Relaxed surfaces of ZnRuBe4 (F-43m)

Miller indices refer to the conventional cell with roughly a = 6.1 Å. A slab's termination, or an adsorbate's site, needn't be the most stable one. Unless it was free, the lattice is the bulk crystal's, which may come from another functional.

A (111) slab (12 Be, 3 Ru and 3 Zn atoms), relaxed in RPBE with the first 6 atoms held:
18
Lattice="4.3742 0 0 -2.1871 3.7882 0 0 0 23.7899" pbc="T T F"
Be 2.187 0.015 10.782
Be 1.107 1.886 10.782
Be 3.268 1.886 10.782
Ru 0 0 12.115
Be 2.187 1.263 12.546
Zn 0 2.525 13.008
Be 0 1.247 7.374
Be -1.107 3.165 7.374
Be 1.107 3.165 7.374
Ru 2.187 1.263 8.265
Be 0 2.525 9.034
Zn 0 0 9.492
Be 1.087 0.627 14.32
Be 3.287 0.627 14.32
Be 2.187 2.533 14.32
Ru 0 2.525 15.729
Be 0 0 16.124
Zn 2.187 1.263 16.461

A (111) slab with CO added as an adsorbate (36 Be, 1 C, 1 O, 9 Ru and 9 Zn atoms), relaxed in RPBE with the first 36 atoms held:
56
Lattice="0 7.5763 0 -6.5613 3.7882 0 0 0 23.7899" pbc="T T F"
Be 0 1.247 6.124
Be -5.481 3.165 6.124
Be -3.267 3.165 6.124
Be -1.107 3.165 6.124
Be -2.187 5.035 6.124
Be -5.454 6.953 6.124
Be -3.294 6.953 6.124
Be -1.08 6.953 6.124
Be -4.374 8.824 6.124
Ru -2.187 1.263 7.015
Ru -4.374 5.051 7.015
Ru 0 5.051 7.015
Be -4.374 2.525 7.784
Be 0 2.525 7.784
Be -2.187 6.314 7.784
Zn 0 0 8.242
Zn -2.187 3.788 8.242
Zn -4.374 7.576 8.242
Be -3.268 1.886 9.532
Be -1.107 1.886 9.532
Be -4.374 3.803 9.532
Be 0 3.803 9.532
Be -5.455 5.675 9.532
Be -3.294 5.675 9.532
Be -1.08 5.675 9.532
Be -2.187 7.591 9.532
Be -5.481 9.463 9.532
Ru 0 0 10.865
Ru -2.187 3.788 10.865
Ru -4.374 7.576 10.865
Be -2.187 1.263 11.296
Be -4.374 5.051 11.296
Be 0 5.051 11.296
Zn -4.374 2.525 11.758
Zn 0 2.525 11.758
Zn -2.187 6.314 11.758
Be -1.081 0.625 13.065
Be -2.184 2.534 13.071
Be -5.477 4.418 13.071
Be -3.271 4.418 13.071
Be -1.106 4.413 13.065
Be -4.374 6.328 13.065
Be -0.004 6.322 13.071
Be -5.462 8.2 13.071
Be -3.286 8.2 13.071
Ru 0 2.526 14.434
Ru -2.187 6.314 14.434
Ru -4.374 2.527 14.729
Be -0.012 0.007 14.894
Be -2.175 3.795 14.894
Be -4.374 7.564 14.894
Zn -2.151 1.242 15.228
Zn -0.036 5.03 15.228
Zn -4.374 5.094 15.229
C -4.374 2.529 16.629
O -4.374 2.53 17.797
